Relaxed point defects in Ag2BeSiS4 (I-4)

Each is one defect in a periodic cell, named by the atoms that it adds and removes. Nearby atoms may have rearranged, and its site needn't be the most stable one. Unless it was free, the lattice is the bulk crystal's, which may come from another functional.

Be in place of one S atom (Ag12Be7S23Si6, charge -4), loosely relaxed in r2SCAN:
48
Lattice="-8.4421 2.814 -4.8256 -2.814 8.4421 4.8256 2.814 8.4421 -4.8256" pbc="T T T"
Ag -5.86 8.473 -7.229
Ag -6.354 13.281 -7.19
S -4.189 10.107 -6.068
S -7.186 6.665 -5.97
S -6.327 12.5 -4.806
Ag -8.292 14.215 -4.764
Be -5.689 16.887 -4.754
Be -5.818 5.621 -4.695
Ag -3.102 8.303 -4.617
Be -5.133 10.933 -4.386
Ag -3.076 14.259 -4.332
S -1.166 9.822 -3.939
S 1.031 7.047 -3.725
Be -4.736 12.851 -3.621
S -6.857 4.196 -3.527
S -6.606 9.643 -3.529
S -4.734 6.893 -3.405
Ag -2.821 11.644 -3.37
S -6.727 15.713 -3.395
Si 0.15 8.745 -2.561
Si -5.621 2.776 -2.459
Ag -2.607 5.654 -2.479
Ag -8.038 11.461 -2.401
Si 0.068 13.977 -2.431
Si -5.547 14.162 -2.289
Si -5.785 8.243 -2.145
Ag -4.841 11.605 -1.553
S -4.181 3.903 -1.365
S -1.444 1.708 -1.337
S -1.34 7.538 -1.324
S -9.784 9.485 -1.291
S -7.314 7.204 -1.164
S -1.379 12.955 -1.249
S -4.216 15.283 -0.985
S -7.104 13.238 -0.929
S -4.464 9.251 -0.827
Be -2.894 2.798 -0.153
Ag -0.114 5.744 -0.038
Be -2.722 8.408 -0.029
Be -2.789 14.074 -0.042
S -7.385 9.964 1.021
S -3.855 12.561 1.021
S -3.71 6.943 1.14
S -1.718 4.083 1.173
S -1.681 9.838 1.182
Ag -5.745 8.37 2.245
Si -2.83 11.225 2.323
Ag -2.797 8.386 4.726

Be in place of one S atom (Ag12Be7S23Si6, charge +1, atomic moments summing to 0.6 μB), loosely relaxed in r2SCAN:
48
Lattice="-8.4421 2.814 -4.8256 -2.814 8.4421 4.8256 2.814 8.4421 -4.8256" pbc="T T T"
Ag -5.653 8.301 -7.359
S -4.204 10.06 -6.228
S -6.933 12.278 -6.113
S -7.005 6.674 -5.992
Be -5.564 11.093 -5.097
Be -5.503 5.62 -4.894
Be -6.107 13.648 -4.878
Ag -2.832 8.511 -4.792
Be -0.051 11.33 -4.774
Ag -8.435 8.433 -4.734
Ag -3.906 12.884 -4.342
S -6.571 4.165 -3.756
S -6.425 15.326 -3.763
S -6.556 9.886 -3.702
S -4.492 7.004 -3.636
S 1.06 7.115 -3.6
S -1.123 9.916 -3.59
Si -5.563 2.79 -2.46
Si -5.536 8.455 -2.467
Si -0.118 8.457 -2.444
Ag -8.373 11.228 -2.45
Si -5.236 13.899 -2.39
Ag -8.091 5.643 -2.342
Ag -2.926 5.518 -2.226
Ag -2.807 11.376 -2.197
S -6.903 13.016 -1.319
S -1.484 1.842 -1.178
S -6.867 7.438 -1.151
S -9.829 9.537 -1.174
S -4.172 9.539 -1.218
S -1.421 13.155 -1.186
S -1.399 7.394 -1.148
S -4.182 15.246 -1.105
S -4.479 3.914 -0.955
Be -8.304 8.54 -0.11
Ag -0.047 0.07 -0.046
Be -2.83 8.433 0.013
Ag -5.547 11.33 -0.02
Be -2.82 14.183 0.053
Ag -0.244 11.63 0.386
S -3.879 6.938 1.056
S -7.255 9.852 1.199
S -1.79 9.853 1.243
S -1.718 4.173 1.304
S -3.861 12.748 1.264
Si -2.775 5.696 2.369
Ag -5.466 8.361 2.395
Si -2.845 11.287 2.45

Be in place of one S atom (Ag12Be7S23Si6, charge -1, atomic moments summing to 0.5 μB), relaxed in r2SCAN:
48
Lattice="-8.4421 2.814 -4.8256 -2.814 8.4421 4.8256 2.814 8.4421 -4.8256" pbc="T T T"
Ag -5.82 8.351 -7.322
Ag -5.668 14.068 -7.004
S -4.197 10.03 -6.173
S -7.091 6.651 -5.953
S -6.955 12.19 -5.857
Be -5.436 10.999 -4.8
Be -5.673 5.624 -4.73
Ag -2.794 8.562 -4.651
Ag -2.893 13.728 -4.483
S 1.065 7.097 -3.678
Be -4.841 12.752 -3.69
S -4.587 7.02 -3.574
S -6.675 9.744 -3.613
S -6.728 15.614 -3.626
S -6.703 4.221 -3.531
S -0.968 9.948 -3.521
Ag -3.284 11.19 -3.261
Si -5.585 2.768 -2.424
Ag -2.771 5.609 -2.432
Si 0.066 8.475 -2.377
Ag -8.311 11.36 -2.405
Si -5.654 14.18 -2.396
Ag -2.822 16.782 -2.447
Si -5.63 8.395 -2.336
S -9.781 9.521 -1.267
S -4.168 9.548 -1.267
S -1.435 13.057 -1.275
S -1.399 1.726 -1.237
S -4.16 3.825 -1.222
S -1.394 7.417 -1.224
S -7.084 13.142 -1.104
S -4.285 15.241 -1.062
S -6.946 7.333 -1.021
Ag -5.59 11.332 -0.132
Ag 0.033 11.343 -0.065
Be -2.803 14.128 -0.055
Be -2.756 2.802 -0.007
Ag -0.045 5.656 0.002
Be -8.432 8.47 0.006
Be -2.784 8.486 -0.034
Ag -11.168 11.265 -0.033
S -3.824 7.018 1.105
S -7.318 9.887 1.126
S -1.709 4.202 1.221
S -1.723 9.874 1.165
S -3.812 12.671 1.16
Si -2.796 5.645 2.393
Si -2.805 11.245 2.393

Be in place of one S atom (Ag12Be7S23Si6, charge -3, atomic moments summing to 0.6 μB), loosely relaxed in r2SCAN:
48
Lattice="-8.4421 2.814 -4.8256 -2.814 8.4421 4.8256 2.814 8.4421 -4.8256" pbc="T T T"
Si -2.819 11.216 -7.26
Ag -5.918 8.504 -7.194
Ag -6.384 13.236 -7.189
S -4.208 10.095 -6.064
S -7.146 6.633 -5.974
S -6.362 12.489 -4.774
Ag -8.332 14.219 -4.788
Be -5.77 5.589 -4.692
Be -5.677 16.925 -4.75
Ag -3.088 8.308 -4.61
Be -5.166 10.918 -4.401
Ag -3.021 14.218 -4.427
S -1.176 9.83 -3.912
S 1.028 7.048 -3.773
Be -4.8 12.876 -3.615
S -6.842 4.201 -3.512
S -6.599 9.621 -3.509
S -4.686 6.864 -3.4
S -6.777 15.756 -3.431
Ag -2.901 11.601 -3.342
Si 0.159 8.721 -2.588
Ag -2.595 5.616 -2.421
Ag -8.095 11.441 -2.419
Si -5.621 14.256 -2.311
Si -5.753 8.219 -2.151
Ag -4.847 11.643 -1.475
S -1.45 1.729 -1.335
S -4.246 3.922 -1.258
S -1.3 7.534 -1.311
S -9.768 9.502 -1.294
S -1.394 12.966 -1.294
S -7.286 7.195 -1.122
S -7.043 13.202 -0.968
S -4.22 15.315 -1.04
S -4.429 9.251 -0.86
Be -2.883 2.803 -0.123
Ag -0.079 5.715 -0.058
Be -2.803 14.082 -0.079
Be -2.707 8.399 -0.038
S -7.363 9.991 1.044
S -3.857 12.576 1.021
S -3.704 6.935 1.137
S -1.686 4.081 1.185
S -1.685 9.841 1.17
Ag -5.694 8.383 2.218
Si -2.826 11.226 2.321
Si -2.719 5.535 2.393
Ag -2.789 8.41 4.726

Be in place of one Ag atom (Ag11Be7S24Si6, charge +1), relaxed in r2SCAN:
48
Lattice="-8.4421 2.814 -4.8256 -2.814 8.4421 4.8256 2.814 8.4421 -4.8256" pbc="T T T"
Ag -5.685 8.461 -7.225
Si -2.856 11.177 -7.233
S -7.022 6.665 -6.016
S -4.225 10.162 -5.962
S -7.006 12.355 -6.007
Be -5.697 5.561 -4.854
Ag -8.435 8.454 -4.832
Be 0.017 11.235 -4.813
Be -5.631 11.267 -4.814
Ag -8.42 14.123 -4.81
Be -5.688 16.953 -4.78
Ag -2.864 8.358 -4.745
S -6.862 3.996 -3.771
S 1.25 7.227 -3.786
S -1.046 9.862 -3.66
S -4.682 6.945 -3.59
S -6.688 9.852 -3.644
S -4.589 12.685 -3.63
S -6.688 15.506 -3.596
Ag -2.802 5.621 -2.462
Ag -8.381 5.627 -2.434
Si -5.675 8.43 -2.412
Si 0.072 8.517 -2.448
Ag -8.428 11.213 -2.391
Ag -2.853 11.245 -2.429
Si -5.63 14.081 -2.39
S -1.331 7.385 -1.3
S -4.231 3.835 -1.249
S -7.141 7.452 -1.197
S -4.229 9.463 -1.212
S -7.031 13.004 -1.17
S -1.419 13.017 -1.23
S -4.212 15.123 -1.152
S -1.212 1.598 -1.064
S -10.062 9.684 -1.063
Ag -5.679 5.635 -0.058
Be -2.776 8.423 -0.081
Ag -5.566 11.274 0.016
Be -2.739 14.089 -0.03
Be -0.003 16.872 -0.01
S -3.887 7.046 1.107
S -1.711 9.812 1.142
S -1.76 4.274 1.211
S -7.373 9.838 1.197
S -3.782 12.645 1.232
Si -2.875 5.682 2.385
Ag -5.609 8.458 2.437
Si -2.733 11.191 2.4

Be in place of one Si atom (Ag12Be7S24Si5, charge -2), relaxed in r2SCAN:
48
Lattice="-8.4421 2.814 -4.8256 -2.814 8.4421 4.8256 2.814 8.4421 -4.8256" pbc="T T T"
Ag -5.628 11.24 -9.636
Ag -5.555 8.338 -7.329
Si -2.813 11.229 -7.234
Ag -5.639 14.073 -7.157
S -7.063 6.654 -5.996
S -4.214 10.175 -6.025
S -7.048 12.283 -5.977
Be -5.609 5.557 -4.853
Ag -2.774 8.378 -4.888
Ag -8.436 8.457 -4.83
Be -5.552 11.275 -4.789
Be -5.694 16.869 -4.799
Ag -2.898 14.03 -4.749
Ag -8.399 14.133 -4.749
S -6.609 15.467 -3.657
S -6.697 4.214 -3.593
S -4.604 7.034 -3.635
S 1.074 7.012 -3.587
S -6.665 9.836 -3.649
S -1.036 9.849 -3.624
S -4.638 12.661 -3.623
Ag -2.81 5.615 -2.475
Ag -2.871 11.307 -2.514
Si -5.632 8.44 -2.412
Si 0.02 8.444 -2.409
Be -5.627 14.075 -2.418
Ag -8.358 11.343 -2.333
Ag -2.881 16.809 -2.329
S -9.837 9.522 -1.252
S -1.418 1.746 -1.216
S -4.216 3.86 -1.195
S -7.037 7.424 -1.178
S -1.419 7.397 -1.213
S -4.231 9.5 -1.184
S -1.397 13.037 -1.21
S -7.037 13.099 -1.196
S -4.226 15.065 -1.186
Ag -5.677 11.341 -0.073
Be -2.832 14.135 -0.051
Be -2.815 2.803 -0.012
Be -2.827 8.448 -0.016
S -3.865 7.018 1.148
S -1.757 4.213 1.185
S -1.766 9.846 1.175
S -7.389 9.861 1.177
S -3.831 12.649 1.166
Si -2.817 5.635 2.394
Si -2.813 11.248 2.398

Si in place of one S atom (Ag12Be6S23Si7, charge -2), loosely relaxed in r2SCAN:
48
Lattice="-8.4421 2.814 -4.8256 -2.814 8.4421 4.8256 2.814 8.4421 -4.8256" pbc="T T T"
Ag -5.716 8.312 -7.327
Ag -5.579 14.003 -7.053
S -4.256 10.133 -6.188
S -7.122 6.677 -5.979
S -7.077 12.234 -6.002
Be -5.598 11.187 -4.924
Be -0.02 11.245 -4.85
Be -5.675 5.653 -4.807
Ag -2.898 8.528 -4.816
Ag -8.326 14.09 -4.76
Ag -2.86 14.114 -4.555
S -6.677 9.805 -3.696
Si -4.462 12.548 -3.73
S -6.684 4.214 -3.628
S 1.049 7.039 -3.65
S -4.617 7.05 -3.623
S -1.067 9.857 -3.642
S -6.626 15.556 -3.604
Ag -2.851 5.599 -2.458
Si -0.025 8.442 -2.451
Ag -2.858 11.322 -2.463
Si -5.511 14.022 -2.478
Si -5.604 2.791 -2.44
Si -5.649 8.459 -2.399
Ag -8.292 11.319 -2.39
Si 0.038 14.059 -2.384
Ag -2.876 16.768 -2.432
S -1.435 1.734 -1.235
S -4.207 3.851 -1.221
S -7.034 7.426 -1.185
S -1.442 7.375 -1.244
S -9.789 9.53 -1.225
S -7.099 13.167 -1.176
S -4.238 9.446 -1.136
S -1.337 13.052 -1.117
S -4.272 15.168 -1.068
Ag -5.624 11.385 -0.188
Be -2.793 8.433 -0.009
Be -8.424 8.468 0.008
Be -2.816 14.103 -0.03
Ag -0.08 5.646 0.062
S -7.324 9.89 1.135
S -1.758 4.16 1.245
S -3.784 7.03 1.199
S -1.739 9.856 1.181
S -3.842 12.654 1.167
Si -2.831 11.237 2.392
Ag -2.802 8.441 4.8

Si in place of one S atom (Ag12Be6S23Si7, charge -1, atomic moments summing to 0.5 μB), loosely relaxed in r2SCAN:
48
Lattice="-8.4421 2.814 -4.8256 -2.814 8.4421 4.8256 2.814 8.4421 -4.8256" pbc="T T T"
Ag -5.721 8.362 -7.312
Ag -5.604 14.089 -7.079
S -4.255 10.132 -6.139
S -7.093 6.669 -5.996
S -7.068 12.247 -6.026
Be -5.685 11.123 -4.916
Be -5.685 5.638 -4.778
Ag -2.897 8.505 -4.794
Ag -8.357 14.058 -4.774
Ag -2.776 13.887 -4.504
S 1.037 7.056 -3.659
S -6.736 9.761 -3.659
S -1.067 9.863 -3.667
Si -4.613 12.552 -3.707
S -6.711 4.218 -3.599
S -4.616 7.034 -3.612
S -6.66 15.54 -3.611
Ag -2.699 11.559 -2.63
Ag -2.803 5.625 -2.466
Si -0.03 8.455 -2.456
Si -5.624 2.792 -2.429
Si -5.638 8.442 -2.386
Ag -8.347 11.337 -2.4
Si -5.614 14.077 -2.396
Ag -2.844 16.801 -2.42
S -4.181 3.85 -1.256
S -4.179 9.539 -1.266
S -1.41 1.733 -1.224
S -1.436 7.398 -1.235
S -9.762 9.511 -1.228
S -6.943 7.365 -1.079
S -7.091 13.112 -1.123
S -1.307 13.083 -1.093
S -4.268 15.176 -1.088
Ag -5.624 11.291 -0.124
Be -2.816 2.796 -0.041
Ag -0.093 5.61 0.002
Be -8.404 8.44 0.015
Be -2.813 8.473 -0.047
Ag -11.219 11.232 -0.025
Be -2.824 14.107 -0.016
S -1.766 4.172 1.231
S -3.805 7.038 1.175
S -7.35 9.873 1.159
S -1.752 9.853 1.17
S -3.845 12.645 1.152
Si -2.764 5.646 2.426
Si -2.823 11.241 2.389

Si in place of one Ag atom (Ag11Be6S24Si7, charge +3), loosely relaxed in r2SCAN:
48
Lattice="-8.4421 2.814 -4.8256 -2.814 8.4421 4.8256 2.814 8.4421 -4.8256" pbc="T T T"
Ag -5.686 8.472 -7.22
Si -2.877 11.077 -7.143
S -7.033 6.698 -6.036
S -6.947 12.408 -5.983
S -4.228 10.09 -5.879
Be -5.573 5.749 -4.99
Ag -2.936 14.108 -4.88
Be -5.628 11.254 -4.776
Ag -8.337 14.172 -4.819
Ag -2.857 8.265 -4.681
Be -0.379 11.546 -4.567
Be -5.43 16.791 -4.574
S 1.323 7.314 -3.771
S -6.906 3.936 -3.726
S -6.712 9.84 -3.653
S -1.073 9.858 -3.701
S -4.578 12.668 -3.617
S -4.691 6.923 -3.544
S -6.657 15.515 -3.541
Ag -2.746 5.643 -2.502
Ag -8.466 5.705 -2.451
Ag -2.86 11.21 -2.454
Si -5.674 8.455 -2.414
Si 0.106 8.642 -2.412
Ag -8.39 11.22 -2.416
Si -5.625 14.042 -2.379
Ag -2.816 16.843 -2.339
S -1.284 7.41 -1.369
S -4.311 3.922 -1.287
S -7.158 7.447 -1.232
S -4.232 9.478 -1.222
S -7.04 12.993 -1.161
S -1.398 12.958 -1.243
S -1.092 1.503 -1.113
S -10.082 9.723 -1.1
S -4.207 15.061 -1.12
Be -2.923 13.763 -0.185
Be -2.755 8.43 -0.148
Ag -0.016 5.668 -0.045
Si -11.223 11.249 -0.036
Ag -5.583 11.255 -0.007
S -3.944 7.103 1.047
S -1.607 9.787 1.038
S -1.829 4.365 1.204
S -7.308 9.851 1.257
S -3.8 12.54 1.268
Si -3.001 5.751 2.348
Si -2.591 11.119 2.326

Si in place of one Ag atom (Ag11Be6S24Si7, charge +2, atomic moments summing to 0.6 μB), loosely relaxed in r2SCAN:
48
Lattice="-8.4421 2.814 -4.8256 -2.814 8.4421 4.8256 2.814 8.4421 -4.8256" pbc="T T T"
Ag -5.653 8.44 -7.233
Si -2.866 11.126 -7.212
S -7.051 6.706 -6.021
S -6.995 12.373 -5.986
S -4.243 10.141 -5.949
Be -5.673 5.628 -4.916
Ag -8.439 8.499 -4.825
Be -5.629 11.263 -4.783
Be -0.084 11.338 -4.812
Ag -8.446 14.076 -4.751
Ag -2.84 14.083 -4.825
Ag -2.854 8.349 -4.727
Be -5.586 16.83 -4.721
S -6.894 3.981 -3.778
S 1.276 7.241 -3.774
S -1.058 9.881 -3.671
S -4.682 6.944 -3.602
S -6.689 9.849 -3.619
S -4.572 12.666 -3.608
S -6.68 15.467 -3.583
Ag -2.798 5.651 -2.474
Ag -8.423 5.643 -2.443
Si -5.667 8.419 -2.404
Si 0.063 8.581 -2.424
Ag -8.419 11.221 -2.372
Ag -2.864 11.218 -2.4
Si -5.618 14.057 -2.377
Si -0.044 14.062 -2.449
S -4.291 3.882 -1.28
S -1.323 7.407 -1.303
S -7.1 7.385 -1.192
S -4.236 9.445 -1.183
S -7.037 13.002 -1.156
S -1.388 12.982 -1.213
S -4.201 15.134 -1.165
S -1.381 1.8 -1.136
S -9.903 9.506 -1.084
Be -2.776 8.42 -0.065
Be -2.761 14.057 -0.102
Ag -5.568 11.269 0.01
S -1.759 4.265 1.168
S -3.854 7.047 1.168
S -7.36 9.831 1.203
S -1.75 9.803 1.211
S -3.795 12.706 1.183
Ag -5.584 8.453 2.448
Si -2.761 11.272 2.365
Si -2.805 8.421 4.614

Si in place of one Be atom (Ag12Be5S24Si7, charge +2), loosely relaxed in r2SCAN:
48
Lattice="-8.4421 2.814 -4.8256 -2.814 8.4421 4.8256 2.814 8.4421 -4.8256" pbc="T T T"
Ag -5.673 8.354 -7.297
S -7.046 6.672 -5.997
S -4.229 10.153 -6.021
S -7.048 12.345 -6.017
Be -5.645 5.622 -4.828
Si -5.639 11.25 -4.83
Ag -2.748 8.371 -4.744
S 1.074 7.019 -3.657
S -6.664 15.463 -3.663
S -6.695 4.214 -3.636
S -4.57 7.028 -3.637
S -6.73 9.838 -3.634
S -1.015 9.831 -3.637
S -4.537 12.662 -3.636
Ag -8.408 5.681 -2.46
Si -0.029 8.367 -2.461
Si -5.591 2.862 -2.441
Ag -2.803 5.593 -2.403
Si -5.566 8.411 -2.382
Ag -2.741 11.209 -2.371
Si -5.68 14.099 -2.374
Ag -8.529 11.293 -2.346
S -1.406 1.766 -1.201
S -7.043 7.433 -1.214
S -1.413 7.399 -1.191
S -9.856 9.484 -1.187
S -4.224 9.526 -1.182
S -7.042 13 -1.181
S -1.429 13.033 -1.229
S -4.204 15.104 -1.235
S -4.243 3.86 -1.149
Ag -0.085 5.582 -0.075
Ag -5.586 5.708 -0.074
Be -2.788 2.804 -0.016
Be -8.45 8.469 -0.007
Be -2.813 8.464 0.004
Be -2.819 14.049 -0.013
Ag -5.647 11.243 0.072
Ag -0.067 11.353 0.075
S -1.773 4.2 1.205
S -3.845 7.044 1.174
S -7.414 9.832 1.237
S -1.76 9.865 1.178
S -3.861 12.662 1.18
Si -2.815 5.632 2.397
Ag -5.59 8.448 2.403
Si -2.821 11.258 2.407
Ag -2.814 8.45 4.781

Si in place of one Be atom (Ag12Be5S24Si7, charge +1, atomic moments summing to 0.6 μB), relaxed in r2SCAN:
48
Lattice="-8.4421 2.814 -4.8256 -2.814 8.4421 4.8256 2.814 8.4421 -4.8256" pbc="T T T"
Ag -5.606 13.995 -7.279
Ag -5.647 8.473 -7.222
S -4.08 10.214 -6.16
S -7.048 6.713 -6.025
S -7.084 12.311 -5.971
Be -5.633 5.679 -4.847
Ag -8.417 8.427 -4.769
Ag -2.757 8.444 -4.84
Si -5.736 11.028 -4.778
Ag -8.472 14.172 -4.764
S -6.611 4.226 -3.683
S -4.626 7.135 -3.69
S 1.068 7.061 -3.668
S -4.627 12.612 -3.66
S -1.031 9.848 -3.629
S -6.667 15.491 -3.633
S -6.964 9.881 -3.243
Si -5.468 2.81 -2.563
Ag -2.87 5.731 -2.443
Si -0.033 8.395 -2.441
Ag -2.845 11.217 -2.423
Si -0.008 14.025 -2.415
Si -5.662 14.091 -2.406
Si -5.675 8.394 -2.33
Ag -8.778 11.439 -2.116
S -4.134 3.849 -1.258
S -1.391 1.759 -1.216
S -1.382 7.363 -1.167
S -4.213 9.443 -1.192
S -1.462 12.995 -1.234
S -7.031 13.052 -1.173
S -4.199 15.116 -1.244
S -7.025 7.261 -1.143
S -9.894 9.401 -1.13
Ag -5.492 11.33 -0.081
Be -2.776 2.797 -0.027
Ag -5.532 5.533 -0.031
Be -8.4 8.399 -0.024
Be -2.805 8.418 0.003
Ag -11.214 11.296 -0.031
Be -2.807 14.077 -0.019
S -7.276 9.859 1.014
S -1.793 9.904 1.146
S -1.753 4.176 1.209
S -3.84 7.007 1.189
S -3.869 12.731 1.206
Ag -5.621 8.46 2.363
Si -2.834 11.297 2.395
